Relaxed structures from a DFT study of these cases:
- an O vacancy with added N near the interface of amorphous SiO2 on amorphous InGaZnO4
- an O vacancy near the interface of amorphous SiO2 on amorphous InGaZnO4

They can include metastable forms and reference structures, such as a clean host or a free molecule. Learned potentials proposed many of the starting structures, and made any amorphous part.

A periodic cell (Ga20In20NO149Si35Zn20, charge +3), relaxed in r2SCAN:
245
Lattice="11 0 0 0 11 0 0 0 26.3236" pbc="T T T"
O 6.832 4.575 0.001
O 4.753 10.296 0.064
Si 9.408 10.199 0.176
O 7.74 10.138 0.299
O 6.719 1.915 0.466
O 1.615 7.452 0.516
Zn 8.77 2.185 0.63
Zn 0.378 5.833 0.584
O 9.992 0.646 0.67
O 4.617 3.714 0.651
O 1.999 10.35 0.706
Ga 6.253 0.183 0.791
O 2.088 2.457 0.769
In 5.361 5.81 0.917
O 9.439 6.107 0.941
O 6.388 7.741 1.243
O 10.062 9.085 1.166
In 0.957 0.872 1.635
In 8.524 7.719 1.696
Ga 1.078 8.715 1.868
Zn 2.887 3.793 2.055
O 0.95 4.686 2.122
O 9.008 3.163 2.257
Zn 5.09 8.936 2.448
O 6.016 10.692 2.542
O 4.303 5.514 2.664
O 3.016 8.736 2.705
Ga 10.661 3.558 2.893
O 0.148 7.498 3.015
O 0.779 10.232 3.091
O 0.527 1.989 3.347
O 5.881 2.758 3.257
O 3.268 0.672 3.547
Zn 7.775 2.446 3.525
O 8.194 8.467 3.578
Zn 3.662 7.127 3.662
Ga 5.358 4.442 3.812
Zn 0.765 5.845 3.778
O 6.925 5.463 3.878
Zn 7.497 10.202 3.872
O 3.07 3.543 4.013
Ga 2.429 10.068 4.014
In 5.197 1.026 4.137
O 8.559 0.776 4.196
O 5.241 8.149 4.274
O 10.374 4.457 4.511
In 10.653 0.524 4.683
In 10.011 8.06 4.68
O 2.38 6.221 4.75
Zn 6.903 7.293 4.772
Ga 2.584 1.999 4.909
In 8.375 4.816 5.251
O 6.265 10.733 5.359
O 1.66 0.513 5.532
O 2.728 9.023 5.53
O 7.296 2.982 5.607
O 4.867 4.673 5.647
Ga 2.982 4.754 5.726
O 8.608 6.832 5.716
O 10.362 9.753 5.711
O 4.257 1.89 6.013
O 0.229 6.921 6.031
Zn 5.039 9.21 6.003
O 10.079 1.699 6.335
O 1.778 3.395 6.317
Zn 10.771 3.5 6.315
Ga 2.001 7.444 6.334
In 7.95 1.02 6.41
Ga 5.672 3.249 6.663
O 6.163 7.796 6.937
O 9.335 4.641 7.198
O 3.196 6.185 7.168
Zn 5.189 6.167 7.298
In 2.018 10.324 7.254
Ga 10.02 6.466 7.401
Zn 9.952 9.598 7.602
O 8.079 10.306 7.626
O 6.119 1.651 7.665
O 4.238 10.018 7.654
Ga 4.465 0.855 7.817
O 6.394 4.607 7.837
O 1.726 8.38 7.981
Ga 7.434 8.587 8.036
Ga 2.08 2.859 8.149
O 3.719 3.768 8.202
O 9.174 7.884 8.246
O 2.687 1.139 8.38
Zn 10.319 1.368 8.381
O 8.498 2.035 8.404
O 0.299 10.702 8.439
Ga 8.039 3.878 8.554
O 0.434 5.845 8.567
O 0.368 3.019 8.79
In 2.225 6.748 9.254
Ga 6.88 1.319 9.406
N 3.637 4.349 9.522
Ga 10.733 4.547 9.656
O 6.783 8.91 9.744
O 5.017 0.601 9.754
O 8.931 4.962 9.806
Zn 5.531 4.445 9.938
O 4.108 7.325 9.938
In 4.692 9.405 9.85
O 6.883 3.132 9.991
Zn 0.88 9.604 10.069
O 2.931 3.289 10.246
O 6.341 6.002 10.766
O 2.805 10.098 10.83
O 7.654 0.569 10.878
In 3.225 1.151 10.872
O 1.295 7.885 10.863
O 10.306 10.397 10.895
In 8.355 9.575 11.042
O 0.383 4.984 11.322
Ga 8.086 5.819 11.269
O 9.78 2.549 11.373
Ga 4.951 6.872 11.56
Zn 1.796 3.766 11.737
O 8.983 7.363 11.708
Ga 10.613 0.974 11.828
O 1.346 1.756 11.863
In 7.769 2.474 11.87
O 4.881 8.665 12.104
In 0.208 6.972 12.335
O 5.74 2.592 12.358
O 7.937 4.529 12.608
Zn 10.139 4.015 12.67
In 2.775 9.064 12.819
O 4.535 5.665 12.947
O 3.612 1.168 12.987
O 7.707 9.549 13.052
O 2.27 6.949 13.29
O 9.986 0.193 13.435
Si 5.1 1.594 13.524
O 2.404 4.197 13.486
O 5.969 0.224 13.642
Ga 5.836 9.308 13.626
O 10.309 5.668 13.708
Zn 8.627 7.933 13.653
O 10.541 8.518 13.65
Si 3.104 5.633 13.84
O 1.426 10.38 13.768
In 6.082 4.198 13.888
Zn 7.951 0.241 14.034
In 1.882 1.955 14.043
O 8.224 2.162 14.101
O 10.853 2.773 14.057
Si 10.889 10.016 14.147
O 6.557 7.704 14.32
O 4.103 9.309 14.548
O 5.069 2.586 14.767
Si 9.527 2.635 14.999
Si 9.796 5.58 15.24
O 3.466 5.701 15.417
O 8.64 6.754 15.382
O 9.162 4.127 15.54
O 6.415 5.296 15.505
Si 6.969 6.769 15.587
O 10.398 10.106 15.705
O 2.085 2.112 16.003
Si 4.068 9.791 16.124
O 9.828 1.64 16.229
O 0.03 5.862 16.203
O 5.429 10.657 16.262
O 7.939 10.905 16.39
O 2.761 10.636 16.514
Si 9.559 0.104 16.663
O 4.427 3.811 17.043
Si 3.602 5.175 16.966
O 6.613 7.468 16.987
O 4.21 8.57 17.149
Si 6.548 0.269 17.235
Si 2.471 1.107 17.184
O 6.33 1.86 17.399
O 2.103 4.997 17.573
Si 0.608 5.597 17.678
Si 4.986 2.616 17.948
O 4.442 6.184 17.925
Si 5.253 7.569 17.873
O 3.801 1.514 18.031
O 9.922 10.85 18.198
O 1.262 1.029 18.252
O 0.643 7.061 18.359
O 10.608 4.629 18.518
O 6.539 10.572 18.694
Si 10.909 0.806 19.082
O 10.041 2.157 19.318
O 5.78 8.123 19.311
O 5.397 3.192 19.417
O 2.675 8.141 19.679
Si 10.336 3.665 19.788
Si 1.22 7.437 19.802
Si 5.928 9.652 19.876
O 4.413 10.032 20.327
O 3.138 4.071 20.385
O 0.268 0.118 20.488
O 0.232 8.473 20.552
O 0.66 3.563 20.696
Si 4.716 3.94 20.659
O 1.376 6.088 20.673
O 9.134 4.244 20.753
O 5.255 5.46 20.886
Si 3.394 8.922 20.907
Si 1.802 4.598 21.096
O 6.798 9.815 21.226
Si 0.662 9.821 21.349
O 2.241 9.718 21.716
O 4.111 7.78 21.837
O 4.953 3.115 22.038
Si 5.035 6.483 22.113
Si 8.831 4.068 22.328
O 6.513 7.006 22.497
O 7.519 3.184 22.599
O 1.982 4.622 22.699
O 10.889 9.894 22.75
Si 6.804 10.464 22.724
O 6.109 0.922 22.787
Si 6.097 2.51 22.993
O 10.15 3.465 23.043
O 8.929 8.14 23.018
O 8.377 10.72 23.065
O 8.577 5.496 23.181
Si 7.864 6.986 23.332
O 4.392 5.62 23.369
Si 9.486 9.62 23.437
O 6.134 9.5 23.823
Si 2.943 5.066 23.889
O 5.748 2.865 24.555
Si 10.573 3.43 24.603
O 2.298 6.358 24.655
O 0.753 2.35 24.85
O 2.985 3.744 24.866
O 7.524 7.021 24.947
O 2.89 9.075 25.035
O 9.786 9.731 25.021
O 3.006 0.944 25.168
O 10.87 4.918 25.218
O 9.14 3.117 25.358
Si 2.268 2.402 25.455
In 6.034 8.512 25.547
In 8.671 5.242 25.576
Si 2.747 7.554 25.636
Si 3.148 10.468 25.872
Si 5.903 3.213 26.122
O 4.307 7.224 26.076

A periodic cell (Ga20In20NO149Si35Zn20, charge +4, net moment 1 μB), relaxed in r2SCAN:
245
Lattice="11 0 0 0 11 0 0 0 26.3236" pbc="T T T"
O 4.753 10.284 0.072
Si 9.419 10.2 0.173
O 7.757 10.124 0.321
O 6.725 1.906 0.463
O 1.613 7.448 0.501
Zn 8.772 2.183 0.608
O 4.626 3.701 0.649
Zn 0.383 5.828 0.552
O 9.998 0.648 0.671
O 1.992 10.341 0.693
Ga 6.263 0.171 0.777
O 2.092 2.452 0.758
In 5.367 5.8 0.882
O 9.445 6.106 0.927
O 6.388 7.734 1.228
O 10.084 9.087 1.162
In 0.96 0.872 1.617
In 8.522 7.723 1.663
Ga 1.05 8.723 1.821
Zn 2.905 3.794 2.019
O 0.962 4.682 2.101
O 9.021 3.144 2.249
Zn 5.114 8.927 2.412
O 6.033 10.69 2.538
O 4.322 5.497 2.646
O 3.051 8.729 2.661
Ga 10.679 3.546 2.864
O 0.167 7.507 3.005
O 0.798 10.23 3.084
O 0.546 1.983 3.345
O 5.901 2.747 3.275
O 3.28 0.662 3.543
Zn 7.797 2.413 3.507
Zn 3.693 7.125 3.61
O 8.214 8.459 3.563
Zn 0.774 5.848 3.736
Ga 5.386 4.443 3.788
O 6.94 5.465 3.869
Zn 7.501 10.186 3.864
O 3.053 3.546 4.003
Ga 2.463 10.031 3.955
In 5.213 1.002 4.124
O 8.574 0.753 4.21
O 5.26 8.146 4.258
O 10.384 4.446 4.485
In 10.675 0.508 4.679
O 2.403 6.232 4.704
In 10.028 8.061 4.663
Zn 6.921 7.298 4.755
Ga 2.595 1.983 4.867
In 8.395 4.813 5.214
O 6.27 10.722 5.366
O 1.661 0.552 5.548
O 2.754 9.03 5.499
O 7.331 2.969 5.611
O 4.875 4.658 5.636
Ga 2.982 4.749 5.655
O 8.622 6.824 5.71
O 10.425 9.733 5.721
O 4.265 1.896 6.011
O 0.238 6.871 5.986
Zn 5.03 9.195 5.992
Zn 10.759 3.484 6.247
O 10.102 1.683 6.348
O 1.779 3.422 6.322
Ga 2.01 7.427 6.267
In 7.968 0.991 6.408
Ga 5.709 3.212 6.605
O 6.161 7.784 6.935
O 9.336 4.62 7.182
O 3.178 6.159 7.156
Zn 5.17 6.159 7.233
In 2 10.333 7.22
Ga 10.014 6.454 7.36
Zn 9.979 9.569 7.605
O 8.104 10.28 7.612
O 6.103 1.64 7.68
O 4.215 9.991 7.667
Ga 4.46 0.824 7.82
O 6.355 4.57 7.853
O 1.655 8.396 7.869
Ga 7.442 8.572 8.031
Ga 1.989 2.807 8.084
O 9.181 7.861 8.236
O 2.686 1.148 8.383
Zn 10.3 1.352 8.409
O 8.487 2.011 8.395
O 3.607 3.775 8.352
Ga 8.063 3.856 8.535
O 0.437 5.827 8.546
O 0.306 10.705 8.456
O 0.365 2.994 8.877
In 2.092 6.918 9.235
Ga 6.864 1.318 9.416
N 3.836 3.999 9.64
Ga 10.718 4.563 9.665
O 6.771 8.911 9.733
O 4.982 0.586 9.767
O 8.914 4.981 9.793
Zn 5.681 4.529 9.894
In 4.687 9.371 9.863
O 6.92 3.124 10.001
O 4.008 7.263 9.973
Zn 0.824 9.695 10.13
O 3.032 3.24 10.397
O 6.332 6.077 10.765
O 1.153 7.931 10.825
O 7.61 0.565 10.892
In 3.207 1.079 10.923
O 2.782 10.045 10.857
O 10.249 10.472 10.906
In 8.327 9.584 11.07
O 0.39 5.001 11.319
Ga 8.081 5.843 11.275
O 9.759 2.575 11.392
Ga 4.9 6.861 11.594
O 8.972 7.385 11.718
Zn 1.717 3.736 11.811
Ga 10.584 1.011 11.885
O 1.342 1.751 11.88
In 7.75 2.461 11.897
O 4.872 8.663 12.105
O 5.723 2.585 12.377
In 0.196 6.985 12.354
O 7.912 4.542 12.598
Zn 10.084 4.041 12.685
In 2.784 9.085 12.891
O 3.599 1.136 13.018
O 4.523 5.644 12.961
O 7.71 9.556 13.086
O 2.275 6.956 13.261
O 9.97 0.201 13.474
Si 5.089 1.581 13.542
O 2.387 4.2 13.519
Ga 5.844 9.297 13.638
O 5.964 0.217 13.651
O 10.296 5.68 13.714
Zn 8.626 7.936 13.674
O 10.545 8.53 13.664
O 1.415 10.406 13.791
In 6.069 4.181 13.92
Si 3.092 5.635 13.855
O 10.845 2.771 14.042
Zn 7.931 0.243 14.114
In 1.875 1.934 14.091
O 8.214 2.175 14.116
Si 10.879 10.025 14.177
O 6.544 7.673 14.298
O 4.115 9.301 14.572
O 5.044 2.571 14.785
Si 9.529 2.64 15.007
Si 9.796 5.593 15.255
O 3.459 5.727 15.426
O 8.632 6.76 15.389
O 9.174 4.134 15.545
O 6.42 5.285 15.523
Si 6.958 6.765 15.588
O 10.401 10.102 15.735
O 2.06 2.136 16.042
Si 4.074 9.803 16.148
O 9.842 1.643 16.23
O 0.035 5.889 16.202
O 5.441 10.659 16.268
O 7.943 10.925 16.384
O 2.768 10.665 16.501
Si 9.564 0.113 16.684
O 4.42 3.821 17.04
Si 3.597 5.188 16.977
O 6.593 7.489 16.969
Si 6.551 0.282 17.247
Si 2.468 1.119 17.209
O 4.198 8.59 17.18
O 6.329 1.872 17.397
O 2.098 5.009 17.576
Si 0.607 5.619 17.683
O 4.443 6.195 17.93
Si 5.249 7.581 17.884
O 3.804 1.526 18.042
Si 4.987 2.632 17.952
O 9.911 10.863 18.22
O 1.264 1.011 18.275
O 0.652 7.082 18.362
O 10.598 4.652 18.508
O 6.555 10.581 18.698
Si 10.903 0.818 19.104
O 10.041 2.176 19.308
O 5.797 8.128 19.314
O 5.406 3.213 19.413
O 2.686 8.152 19.685
Si 10.334 3.685 19.78
Si 1.228 7.455 19.808
Si 5.944 9.656 19.882
O 4.431 10.04 20.33
O 3.143 4.089 20.371
O 0.251 0.141 20.516
O 0.242 8.495 20.552
O 0.663 3.579 20.679
Si 4.719 3.957 20.655
O 9.133 4.261 20.746
O 1.379 6.103 20.677
O 5.259 5.476 20.886
Si 3.404 8.938 20.911
Si 1.806 4.61 21.086
O 6.819 9.812 21.229
Si 0.67 9.838 21.358
O 2.253 9.745 21.713
O 4.115 7.795 21.847
O 4.951 3.127 22.033
Si 5.036 6.495 22.115
Si 8.833 4.076 22.319
O 6.513 7.019 22.508
O 7.518 3.2 22.596
O 1.987 4.613 22.689
Si 6.819 10.476 22.719
O 6.12 0.931 22.76
O 10.906 9.893 22.764
Si 6.098 2.517 22.979
O 10.152 3.465 23.027
O 8.933 8.148 23.017
O 8.39 10.73 23.069
O 8.584 5.502 23.182
Si 7.871 6.992 23.329
O 4.394 5.626 23.37
Si 9.495 9.625 23.436
O 6.138 9.53 23.829
Si 2.946 5.062 23.878
O 5.748 2.852 24.548
Si 10.578 3.423 24.584
O 2.293 6.35 24.646
O 0.758 2.343 24.838
O 2.991 3.742 24.862
O 7.529 7.024 24.947
O 2.897 9.07 25.026
O 9.792 9.728 25.022
O 3.013 0.938 25.166
O 10.874 4.91 25.204
O 9.145 3.112 25.343
Si 2.273 2.397 25.44
In 6.022 8.498 25.519
In 8.677 5.238 25.556
Si 2.745 7.548 25.62
Si 3.151 10.461 25.864
Si 5.909 3.2 26.11
O 4.306 7.216 26.064
O 6.839 4.562 26.314

A periodic cell (Ga20In20NO149Si35Zn20, charge +4, net moment 1 μB), relaxed in r2SCAN:
245
Lattice="11 0 0 0 11 0 0 0 26.3236" pbc="T T T"
O 4.736 10.306 0.065
Si 9.356 10.193 0.151
O 7.691 10.131 0.264
O 6.699 1.927 0.479
Zn 0.388 5.824 0.535
O 1.59 7.474 0.513
O 9.933 0.642 0.647
Zn 8.744 2.207 0.636
O 4.598 3.725 0.642
O 1.962 10.36 0.697
Ga 6.227 0.197 0.784
O 2.081 2.459 0.772
In 5.343 5.815 0.876
O 9.452 6.111 0.919
O 10.024 9.097 1.163
O 6.412 7.727 1.252
In 0.893 0.888 1.589
In 8.539 7.667 1.767
Ga 0.954 8.747 1.8
Zn 2.878 3.79 2.056
O 0.951 4.724 2.104
O 8.991 3.23 2.234
Zn 5.175 8.917 2.45
O 6.038 10.712 2.547
O 3.12 8.735 2.648
O 4.357 5.52 2.675
Ga 10.646 3.612 2.881
O 0.098 7.538 3.015
O 0.804 10.237 3.085
O 0.455 2.001 3.278
O 5.88 2.805 3.257
Zn 7.798 2.502 3.522
O 3.282 0.683 3.615
Zn 3.724 7.141 3.633
O 8.202 8.486 3.618
Zn 0.78 5.893 3.74
Ga 5.475 4.521 3.805
O 7.02 5.532 3.941
Ga 2.501 10.018 3.882
Zn 7.532 10.237 3.871
O 2.894 3.595 4.03
In 5.237 1.047 4.123
O 8.573 0.818 4.194
O 5.268 8.18 4.317
O 10.396 4.513 4.515
In 10.668 0.608 4.694
O 2.388 6.324 4.728
In 10.034 8.147 4.712
Ga 2.631 2.027 4.92
Zn 6.916 7.333 4.88
In 8.414 4.874 5.37
O 6.298 10.775 5.374
O 7.35 3.008 5.547
O 2.679 9.144 5.513
O 1.583 0.734 5.639
O 4.848 4.68 5.589
Ga 2.991 4.833 5.649
O 10.298 9.861 5.75
O 8.651 6.915 5.807
O 4.281 1.951 6.006
Zn 5.061 9.25 6.011
O 0.258 7.02 6.051
O 10.066 1.81 6.347
Zn 10.836 3.591 6.309
Ga 2.029 7.537 6.306
In 7.977 1.07 6.401
O 1.84 3.583 6.466
Ga 5.753 3.321 6.572
O 6.153 7.837 7.001
O 3.182 6.265 7.193
In 1.996 10.465 7.231
O 9.433 4.723 7.27
Ga 10.016 6.58 7.395
O 6.127 1.737 7.643
O 6.5 4.7 7.647
Zn 5.159 6.238 7.619
O 4.222 10.085 7.628
Zn 9.941 9.737 7.654
O 8.031 10.417 7.73
Ga 4.492 0.915 7.779
O 1.687 8.536 7.96
Ga 7.452 8.642 8.043
Ga 2.122 2.99 8.212
O 9.206 8.004 8.296
O 2.75 1.276 8.405
Zn 10.323 1.523 8.379
O 8.484 2.142 8.433
O 0.301 10.842 8.487
O 3.787 3.995 8.567
Ga 7.903 3.953 8.639
O 0.421 6.003 8.639
O 0.426 3.102 8.899
In 2.17 6.967 9.218
Ga 6.904 1.319 9.351
Ga 10.693 4.647 9.616
O 5.032 0.616 9.743
O 4.169 7.279 9.741
O 6.773 8.848 9.767
In 4.717 9.431 9.779
N 3.909 3.995 9.88
O 8.893 4.952 9.868
O 6.801 3.123 10.036
Zn 0.886 9.646 10.044
O 2.916 3.197 10.378
O 7.666 0.512 10.816
O 2.816 10.054 10.759
In 3.194 1.065 10.872
O 6.334 5.886 10.861
O 1.35 7.94 10.961
In 8.355 9.513 11.028
O 10.313 10.289 10.968
Zn 5.494 4.122 11.142
O 0.332 4.984 11.324
O 9.825 2.45 11.423
Ga 8.077 5.773 11.351
Ga 4.924 6.869 11.437
O 8.994 7.313 11.735
In 7.823 2.373 11.787
Zn 1.612 3.662 11.777
Ga 10.624 0.866 11.878
O 1.337 1.66 11.902
O 4.822 8.632 12.024
In 0.193 6.938 12.364
O 5.82 2.645 12.451
O 8.023 4.396 12.648
O 4.314 5.576 12.615
Zn 10.098 3.983 12.675
In 2.715 8.95 12.775
O 3.635 1.245 12.976
O 7.692 9.492 13.035
O 2.185 6.885 13.35
O 5.984 0.183 13.498
O 9.955 0.156 13.507
Si 5.129 1.561 13.522
O 2.345 4.103 13.478
Ga 5.805 9.252 13.545
Si 3.085 5.545 13.744
O 10.287 5.625 13.733
Zn 8.61 7.894 13.653
O 10.513 8.472 13.698
O 1.408 10.319 13.724
Zn 7.931 0.139 14.091
In 1.907 1.949 14.075
O 10.862 2.759 14.088
O 8.224 2.106 14.212
O 6.506 7.629 14.235
Si 10.888 9.966 14.181
In 6.753 3.713 14.475
O 4.1 9.294 14.484
O 5.234 2.377 14.879
Si 9.593 2.579 15.056
Si 9.757 5.556 15.249
O 3.533 5.611 15.302
O 8.582 6.707 15.365
O 9.066 4.081 15.513
Si 6.908 6.766 15.548
O 6.341 5.294 15.555
O 10.445 10.076 15.752
O 2.068 2.129 16.034
Si 4.073 9.782 16.063
O 10.967 5.788 16.23
O 5.463 10.618 16.195
O 9.877 1.609 16.292
O 2.779 10.661 16.418
O 7.962 10.894 16.364
Si 9.583 0.059 16.701
Si 3.63 5.135 16.871
O 6.564 7.534 16.909
O 4.451 3.765 17.015
O 4.163 8.584 17.119
Si 6.548 0.233 17.211
Si 2.468 1.082 17.179
O 6.338 1.827 17.395
O 2.125 4.97 17.471
Si 0.633 5.55 17.675
O 4.446 6.17 17.824
Si 5.214 7.577 17.826
O 3.802 1.473 18.027
Si 4.981 2.581 17.954
O 1.258 0.94 18.236
O 9.902 10.805 18.239
O 0.671 7.022 18.334
O 10.662 4.573 18.532
O 6.53 10.528 18.657
Si 10.916 0.76 19.104
O 10.063 2.121 19.319
O 5.754 8.096 19.27
O 5.389 3.162 19.413
O 2.685 8.103 19.668
Si 10.355 3.625 19.81
Si 1.228 7.405 19.786
Si 5.918 9.619 19.854
O 4.407 10.007 20.305
O 3.125 4.03 20.375
O 0.28 0.089 20.51
O 0.24 8.445 20.53
O 1.368 6.047 20.645
O 0.662 3.519 20.736
Si 4.702 3.909 20.659
O 9.136 4.209 20.746
O 5.232 5.431 20.878
Si 3.398 8.891 20.896
Si 1.802 4.571 21.102
O 6.792 9.791 21.198
Si 0.669 9.778 21.355
O 2.248 9.679 21.714
O 4.117 7.757 21.828
O 4.94 3.085 22.036
Si 5.035 6.458 22.107
Si 8.823 4.043 22.323
O 6.52 6.978 22.459
O 7.505 3.166 22.59
O 1.99 4.636 22.7
Si 6.808 10.44 22.7
O 6.112 0.897 22.776
O 10.899 9.84 22.756
Si 6.089 2.485 22.989
O 10.139 3.436 23.039
O 8.926 8.111 23
O 8.385 10.693 23.025
O 8.571 5.472 23.172
Si 7.856 6.962 23.313
O 4.4 5.612 23.379
Si 9.48 9.588 23.42
O 6.145 9.469 23.799
Si 2.947 5.069 23.897
O 5.736 2.841 24.552
Si 10.561 3.422 24.598
O 2.307 6.354 24.68
O 0.74 2.345 24.864
O 2.977 3.742 24.865
O 7.506 7.004 24.926
O 2.871 9.087 25.033
O 9.753 9.702 25.011
O 2.995 0.948 25.171
O 10.862 4.917 25.192
O 9.128 3.122 25.359
Si 2.259 2.404 25.456
In 8.661 5.244 25.564
Si 2.742 7.571 25.643
In 6.066 8.528 25.552
Si 3.132 10.473 25.873
Si 5.885 3.214 26.114
O 4.305 7.26 26.088
O 6.816 4.575 26.311

A periodic cell (Ga20In20NO149Si35Zn20, charge +4, net moment 1 μB), relaxed in r2SCAN:
245
Lattice="11 0 0 0 11 0 0 0 26.3236" pbc="T T T"
O 4.715 10.303 0.041
Si 9.293 10.146 0.128
O 7.636 10.122 0.2
O 6.685 1.912 0.457
Zn 0.407 5.728 0.475
O 1.553 7.448 0.531
O 9.896 0.582 0.633
Zn 8.73 2.173 0.595
O 4.582 3.695 0.639
O 2.053 2.396 0.724
O 1.948 10.319 0.657
Ga 6.192 0.189 0.757
In 5.351 5.806 0.846
O 9.472 6.019 0.884
O 9.926 9.046 1.163
O 6.472 7.677 1.253
In 0.875 0.815 1.544
Ga 0.758 8.673 1.735
In 8.573 7.51 1.847
Zn 2.913 3.716 1.997
O 0.98 4.643 2.059
O 9.036 3.129 2.229
Zn 5.306 8.853 2.456
O 6.082 10.696 2.531
O 3.333 8.668 2.55
O 4.431 5.468 2.662
Ga 10.708 3.5 2.836
O 10.968 7.436 2.969
O 0.844 10.106 3.03
O 5.97 2.73 3.243
O 0.502 1.889 3.268
Zn 7.871 2.358 3.517
O 3.288 0.592 3.641
Zn 3.801 7.096 3.609
O 8.254 8.46 3.649
Ga 5.595 4.471 3.718
Zn 0.763 5.829 3.686
Ga 2.585 9.87 3.73
O 7.123 5.517 3.81
Zn 7.544 10.195 3.866
O 2.946 3.501 3.987
In 5.242 1 4.103
O 8.653 0.715 4.229
O 5.334 8.128 4.354
O 10.454 4.389 4.473
O 2.407 6.232 4.589
In 10.739 0.528 4.736
In 10.078 8.092 4.756
Ga 2.66 1.957 4.915
Zn 6.986 7.313 4.864
In 8.498 4.804 5.211
O 2.678 8.999 5.374
O 6.319 10.76 5.361
O 4.97 4.638 5.503
Ga 3.058 4.755 5.528
O 7.393 2.971 5.566
O 1.602 0.783 5.754
O 8.669 6.818 5.778
O 10.635 9.736 5.803
O 4.303 1.951 6.002
O 0.27 6.815 5.977
Zn 5.083 9.266 6.023
Ga 2.06 7.355 6.216
Zn 10.844 3.49 6.297
In 7.992 1.007 6.433
O 10.082 1.721 6.36
O 1.851 3.601 6.444
Ga 5.77 3.21 6.522
O 3.307 6.111 6.989
O 6.197 7.853 6.986
In 1.967 10.222 7.059
O 9.338 4.602 7.19
Zn 5.232 6.201 7.163
Ga 10.028 6.453 7.381
O 4.093 10.146 7.552
O 8.184 10.275 7.583
O 6.122 1.668 7.669
Zn 10.051 9.605 7.688
O 6.323 4.569 7.805
O 1.762 8.302 7.824
Ga 4.435 0.929 7.859
Ga 7.501 8.6 8.078
Ga 1.991 3.175 8.233
O 9.236 7.894 8.258
Zn 10.368 1.365 8.395
O 8.508 1.986 8.428
Ga 8.072 3.83 8.544
O 0.46 10.739 8.456
O 0.383 5.854 8.576
O 2.935 1.695 8.681
O 0.295 3.042 8.894
O 2.73 4.613 9.295
In 2.086 6.878 9.286
Ga 6.873 1.311 9.431
Ga 10.663 4.597 9.71
O 5.048 0.519 9.755
Zn 5.665 4.572 9.769
O 8.86 5.012 9.787
O 6.81 8.953 9.758
In 4.713 9.382 9.946
O 6.882 3.137 9.98
N 3.79 4.186 10.028
O 4.011 7.318 9.988
Zn 0.891 9.747 10.166
O 6.307 6.088 10.749
O 1.163 7.963 10.839
O 10.263 10.532 10.841
O 7.632 0.594 10.926
In 3.225 1.159 10.883
O 2.807 10.105 10.874
O 3.428 3.383 10.988
In 8.358 9.615 11.113
Ga 8.046 5.874 11.282
O 9.754 2.633 11.393
O 0.34 5.041 11.356
Ga 4.881 6.853 11.606
O 8.956 7.409 11.725
Zn 1.659 3.769 11.838
Ga 10.58 1.059 11.861
O 1.334 1.788 11.863
In 7.75 2.507 11.894
O 4.873 8.665 12.131
O 5.761 2.575 12.431
In 0.191 7.017 12.368
O 7.894 4.576 12.608
Zn 10.047 4.083 12.724
In 2.783 9.129 12.906
O 3.594 1.133 13
O 4.493 5.663 12.992
O 7.704 9.567 13.114
O 2.258 6.995 13.284
O 9.953 0.221 13.429
Si 5.071 1.575 13.561
O 2.314 4.25 13.572
O 5.946 0.213 13.694
O 10.263 5.729 13.735
Zn 8.616 7.937 13.697
O 10.525 8.565 13.654
Ga 5.839 9.298 13.667
O 1.399 10.438 13.791
In 6.022 4.182 13.934
Si 3.059 5.666 13.885
O 10.832 2.788 14.048
Zn 7.918 0.273 14.102
In 1.886 1.973 14.084
O 8.207 2.197 14.129
Si 10.86 10.062 14.161
O 6.538 7.671 14.313
O 4.103 9.301 14.592
O 4.967 2.575 14.794
Si 9.521 2.66 15.02
Si 9.781 5.617 15.278
O 8.616 6.779 15.433
O 6.415 5.28 15.532
O 3.443 5.761 15.454
O 9.17 4.153 15.562
Si 6.942 6.764 15.607
O 10.368 10.136 15.714
O 2.018 2.133 16.045
O 9.824 1.663 16.246
O 0.033 5.907 16.21
Si 4.051 9.805 16.166
O 5.417 10.659 16.296
O 7.921 10.941 16.402
O 2.742 10.664 16.507
Si 9.541 0.131 16.686
O 4.399 3.836 17.048
Si 3.574 5.202 16.996
O 6.56 7.487 16.984
Si 2.442 1.121 17.208
O 4.167 8.591 17.197
Si 6.531 0.293 17.262
O 6.306 1.884 17.404
O 2.077 5.012 17.597
Si 0.59 5.633 17.693
Si 5.22 7.585 17.901
O 3.781 1.53 18.035
Si 4.959 2.639 17.953
O 4.415 6.199 17.963
O 9.901 10.865 18.217
O 1.253 1.013 18.291
O 0.635 7.1 18.365
O 10.569 4.671 18.512
O 6.532 10.597 18.718
Si 10.885 0.823 19.105
O 10.025 2.184 19.298
O 5.771 8.138 19.328
O 5.362 3.209 19.422
O 2.664 8.185 19.69
Si 10.294 3.695 19.773
Si 1.212 7.476 19.808
Si 5.925 9.665 19.895
O 3.082 4.055 20.387
O 4.417 10.051 20.364
O 0.218 0.154 20.526
O 0.219 8.507 20.556
O 0.601 3.613 20.705
Si 4.66 3.94 20.663
O 9.068 4.25 20.721
O 1.374 6.123 20.671
O 5.18 5.463 20.896
Si 3.377 8.953 20.929
Si 1.763 4.626 21.096
O 6.813 9.81 21.234
Si 0.641 9.85 21.364
O 2.222 9.76 21.727
O 4.069 7.794 21.86
O 4.891 3.104 22.037
Si 4.984 6.489 22.121
Si 8.776 4.049 22.292
O 6.476 6.992 22.476
O 7.457 3.184 22.576
O 1.939 4.66 22.703
Si 6.782 10.454 22.731
O 6.078 0.908 22.776
O 10.866 9.891 22.768
Si 6.045 2.495 22.974
O 10.088 3.412 22.994
O 8.896 8.12 22.965
O 8.349 10.707 23.111
O 8.546 5.476 23.16
Si 7.832 6.971 23.296
O 4.355 5.628 23.391
Si 9.456 9.586 23.422
O 6.09 9.481 23.81
Si 2.914 5.046 23.9
O 5.7 2.841 24.541
Si 10.533 3.381 24.543
O 0.708 2.3 24.81
O 2.953 3.694 24.834
O 2.29 6.293 24.761
O 7.506 7.002 24.916
O 2.857 9.04 25.018
O 9.744 9.62 25.019
O 2.968 0.903 25.112
O 10.85 4.875 25.131
O 9.108 3.092 25.326
Si 2.228 2.352 25.405
In 8.647 5.221 25.51
In 6.084 8.526 25.557
Si 2.734 7.547 25.674
Si 3.116 10.44 25.838
Si 5.867 3.196 26.098
O 4.305 7.26 26.11
O 6.805 4.552 26.292
